Relaxed structures: Pm-3m NdZn(110) on Cm ScAl3N4(010) [wurtzite (11-20)]

6 cells of NdZn(110) on 2 of ScAl3N4(010), with [1-10] along [101]; the film is strained by +2.1% and −2.1% in the plane and −0.4% along its normal. The learned potential PET-MAD placed the film on the substrate, for up to three pairs of terminations. DFT then relaxed up to 6 Å on each side of the interface, with the rest of the substrate held and the rest of the film rigid, and the same atoms of each slab alone.

The interface (72 Al, 96 N, 30 Nd, 24 Sc and 30 Zn atoms), relaxed in r2SCAN+rVV10:
252
Lattice="0.0003 10.1111 0 -11.1839 0 0 0 0 44.8" pbc="T T F"
Sc -8.468 4.989 6.958
Sc -2.876 4.989 6.958
N -6.631 9.406 7.039
N -1.039 9.406 7.039
N -6.542 4.471 7.242
N -0.95 4.471 7.242
N -8.326 1.934 7.324
N -2.735 1.934 7.324
N -8.405 6.927 7.319
N -2.813 6.927 7.319
Al -8.17 0.13 7.408
Al -2.578 0.13 7.408
Al -6.777 7.66 7.442
Al -1.185 7.66 7.442
Al -6.7 2.709 7.535
Al -1.108 2.709 7.535
Sc -11.158 10.06 8.634
Sc -5.566 10.06 8.634
N -9.457 4.414 8.652
N -3.865 4.414 8.652
Al -5.61 5.096 8.731
Al -0.018 5.096 8.731
N -11.178 2.033 8.829
N -5.586 2.033 8.829
Al -9.355 2.548 8.779
Al -3.763 2.548 8.779
N -11.182 7.06 8.786
N -5.59 7.06 8.786
Al -9.315 7.601 8.774
Al -3.723 7.601 8.774
N -9.179 9.515 8.772
N -3.587 9.515 8.772
Sc -8.412 5.04 10.31
Sc -2.819 5.04 10.31
N -6.603 9.48 10.31
N -1.011 9.48 10.31
Al -8.343 0.035 10.378
Al -2.751 0.035 10.378
N -8.364 2.008 10.383
N -2.772 2.008 10.383
Al -6.498 2.615 10.42
Al -0.906 2.615 10.42
N -6.408 4.523 10.375
N -0.816 4.523 10.375
N -8.4 7.117 10.398
N -2.808 7.117 10.398
Al -6.548 7.603 10.404
Al -0.956 7.603 10.404
N -11.182 2.079 11.964
N -5.59 2.079 11.964
Al -9.321 2.544 11.964
Al -3.729 2.544 11.964
N -9.426 4.414 11.964
N -3.834 4.414 11.964
Al -11.147 5.108 11.964
Al -5.555 5.108 11.964
N -11.145 7.068 11.964
N -5.553 7.068 11.964
Al -9.277 7.681 11.964
Al -3.685 7.681 11.964
N -9.186 9.583 11.964
N -3.594 9.583 11.964
Sc -11.182 10.11 11.964
Sc -5.59 10.11 11.964
Al -8.351 0.052 13.565
Al -2.759 0.052 13.565
N -8.349 2.012 13.565
N -2.757 2.012 13.565
Al -6.482 2.625 13.565
Al -0.89 2.625 13.565
N -6.39 4.527 13.565
N -0.798 4.527 13.565
Sc -8.386 5.054 13.565
Sc -2.795 5.054 13.565
N -8.385 7.134 13.565
N -2.793 7.134 13.565
Al -6.525 7.6 13.565
Al -0.933 7.6 13.565
N -6.63 9.47 13.565
N -1.038 9.47 13.565
N -11.182 2.079 15.166
N -5.59 2.079 15.166
Al -9.321 2.544 15.166
Al -3.729 2.544 15.166
N -9.426 4.414 15.166
N -3.834 4.414 15.166
Al -11.147 5.108 15.166
Al -5.555 5.108 15.166
N -11.145 7.068 15.166
N -5.553 7.068 15.166
Al -9.277 7.681 15.166
Al -3.685 7.681 15.166
N -9.186 9.583 15.166
N -3.594 9.583 15.166
Sc -11.182 10.11 15.166
Sc -5.59 10.11 15.166
Al -8.351 0.052 16.766
Al -2.759 0.052 16.766
N -8.349 2.012 16.766
N -2.757 2.012 16.766
Al -6.482 2.625 16.766
Al -0.89 2.625 16.766
N -6.39 4.527 16.766
N -0.798 4.527 16.766
Sc -8.386 5.054 16.766
Sc -2.795 5.054 16.766
N -8.385 7.134 16.766
N -2.793 7.134 16.766
Al -6.525 7.6 16.766
Al -0.933 7.6 16.766
N -6.63 9.47 16.766
N -1.038 9.47 16.766
N -11.182 2.079 18.367
N -5.59 2.079 18.367
Al -9.321 2.544 18.367
Al -3.729 2.544 18.367
N -9.426 4.414 18.367
N -3.834 4.414 18.367
Al -11.147 5.108 18.367
Al -5.555 5.108 18.367
N -11.145 7.068 18.367
N -5.553 7.068 18.367
Al -9.277 7.681 18.367
Al -3.685 7.681 18.367
N -9.186 9.583 18.367
N -3.594 9.583 18.367
Sc -11.182 10.11 18.367
Sc -5.59 10.11 18.367
Al -6.488 2.617 19.94
N -8.384 7.105 19.925
N -2.788 7.103 19.943
Al -6.53 7.603 19.939
Al -2.756 0.049 19.971
Al -8.357 0.053 19.966
N -8.363 2.02 19.953
N -2.768 2.021 19.968
Al -0.903 2.619 19.958
N -6.393 4.52 19.957
N -0.81 4.525 19.981
Sc -8.399 5.028 20.012
Sc -2.809 5.027 20.024
Al -0.944 7.598 19.955
N -6.622 9.482 19.988
N -1.025 9.478 19.992
N -5.592 2.05 21.504
Al -9.382 2.54 21.513
Al -3.748 2.551 21.55
N -5.541 7.055 21.502
Al -3.672 7.643 21.53
Al -9.312 7.655 21.48
N -9.238 9.558 21.531
N -0.042 2.049 21.553
N -9.454 4.409 21.642
Al -5.553 5.097 21.554
Al 0.001 5.108 21.608
N -11.171 7.069 21.553
N -3.568 9.549 21.564
Sc -5.572 10.082 21.618
N -3.805 4.425 21.707
Sc -0.046 10.074 21.657
Al -6.579 2.567 23.045
N -8.387 7.044 22.992
Al -6.575 7.574 23.047
Al -8.398 0.002 23.136
N -8.413 1.963 23.051
N -6.467 4.467 23.081
N -2.77 7.053 23.13
N -2.779 1.976 23.163
Al -0.9 2.614 23.157
N -0.818 4.521 23.245
Al -0.916 7.58 23.179
N -6.684 9.431 23.172
Al -2.782 10.104 23.207
Sc -8.441 4.99 23.314
Sc -2.835 4.981 23.446
N -1.044 9.453 23.351
N -5.773 1.875 24.544
Al -4.026 2.356 24.531
N -5.618 7.012 24.547
Al -9.253 7.614 24.524
Al -3.894 7.632 24.53
Al -9.37 2.452 24.591
N -3.818 9.487 24.647
N -0.029 2.058 24.727
Al -5.707 5.126 24.681
N -11.068 7.053 24.719
N -9.204 9.479 24.738
Al -11.125 5.134 24.899
Sc -5.826 10.006 24.916
Sc -11.134 0.039 24.971
N -4.06 4.173 25.039
N -9.403 4.29 25.062
Zn -8.134 5.439 26.268
Zn -8.347 0.566 26.409
Zn -3.496 0.24 26.526
Nd -1.849 2.738 26.455
Nd -1.634 7.672 26.509
Zn -3.563 5.398 26.65
Nd -5.913 2.873 26.788
Nd -6.011 7.326 26.98
Nd -9.824 3.053 27.326
Nd -9.638 8.041 27.384
Zn -0.879 5.155 27.462
Zn -0.862 0.153 27.584
Nd -6.595 0.248 29.144
Zn -0.979 2.818 29.479
Nd -6.67 5.231 29.519
Zn -0.884 7.996 29.537
Nd -2.994 0.273 29.56
Nd -2.907 5.37 29.639
Nd -10.21 0.329 29.771
Zn -8.206 2.736 29.832
Zn -4.607 2.824 29.755
Nd -10.276 5.372 29.786
Zn -4.677 7.88 29.81
Zn -8.138 7.86 29.876
Zn -8.229 0.279 32.237
Zn -4.501 0.279 32.237
Zn -0.773 0.279 32.237
Nd -10.093 2.807 32.237
Nd -6.365 2.807 32.237
Nd -2.637 2.807 32.237
Zn -8.229 5.334 32.237
Zn -4.501 5.334 32.237
Zn -0.773 5.334 32.237
Nd -10.092 7.862 32.237
Nd -6.364 7.862 32.237
Nd -2.636 7.862 32.237
Nd -10.094 0.279 34.798
Nd -6.366 0.279 34.798
Nd -2.638 0.279 34.798
Nd -10.094 5.335 34.798
Nd -6.366 5.335 34.798
Nd -2.638 5.335 34.798
Zn -8.218 2.811 35.195
Zn -4.49 2.811 35.195
Zn -0.762 2.811 35.195
Zn -8.218 7.866 35.195
Zn -4.49 7.866 35.195
Zn -0.762 7.866 35.195
Zn -8.223 0.265 37.312
Zn -4.495 0.265 37.312
Zn -0.767 0.265 37.312
Zn -8.223 5.321 37.312
Zn -4.495 5.321 37.312
Zn -0.767 5.321 37.312
Nd -10.091 2.793 37.704
Nd -6.363 2.793 37.704
Nd -2.635 2.793 37.704
Nd -10.091 7.848 37.704
Nd -6.363 7.848 37.704
Nd -2.635 7.848 37.704

The strained slab of Pm-3m NdZn(110) alone (30 Nd and 30 Zn atoms), relaxed in r2SCAN+rVV10:
60
Lattice="0.0003 10.1111 0 -11.1839 0 0 0 0 24" pbc="T T F"
Nd -10.081 2.806 6.878
Nd -6.353 2.806 6.877
Nd -2.625 2.805 6.877
Nd -10.081 7.861 6.877
Nd -6.353 7.861 6.877
Nd -2.624 7.862 6.878
Zn -8.216 0.277 7.003
Zn -4.489 0.278 7.003
Zn -0.76 0.277 7.002
Zn -8.216 5.333 7.002
Zn -4.487 5.333 7.002
Zn -0.761 5.333 7.003
Zn -8.215 2.811 9.323
Zn -4.487 2.81 9.322
Zn -0.761 2.811 9.323
Zn -8.216 7.866 9.322
Zn -4.488 7.866 9.322
Zn -0.758 7.866 9.322
Nd -10.079 0.282 9.451
Nd -6.351 0.281 9.451
Nd -2.622 0.281 9.451
Nd -10.078 5.337 9.451
Nd -6.35 5.338 9.451
Nd -2.623 5.338 9.452
Zn -8.217 0.281 11.974
Zn -4.489 0.281 11.974
Zn -0.761 0.281 11.974
Nd -10.081 2.809 11.974
Nd -6.353 2.809 11.974
Nd -2.625 2.809 11.974
Zn -8.217 5.336 11.974
Zn -4.489 5.336 11.974
Zn -0.761 5.336 11.974
Nd -10.081 7.864 11.974
Nd -6.353 7.864 11.974
Nd -2.624 7.864 11.974
Nd -10.082 0.281 14.535
Nd -6.354 0.281 14.535
Nd -2.626 0.281 14.535
Nd -10.082 5.337 14.535
Nd -6.354 5.337 14.535
Nd -2.626 5.337 14.535
Zn -8.206 2.813 14.931
Zn -4.478 2.813 14.931
Zn -0.75 2.813 14.931
Zn -8.206 7.868 14.931
Zn -4.478 7.868 14.931
Zn -0.75 7.868 14.931
Zn -8.211 0.267 17.049
Zn -4.483 0.267 17.049
Zn -0.755 0.267 17.049
Zn -8.211 5.323 17.049
Zn -4.483 5.323 17.049
Zn -0.755 5.323 17.049
Nd -10.079 2.795 17.44
Nd -6.351 2.795 17.44
Nd -2.623 2.795 17.44
Nd -10.079 7.851 17.44
Nd -6.351 7.851 17.44
Nd -2.623 7.851 17.44
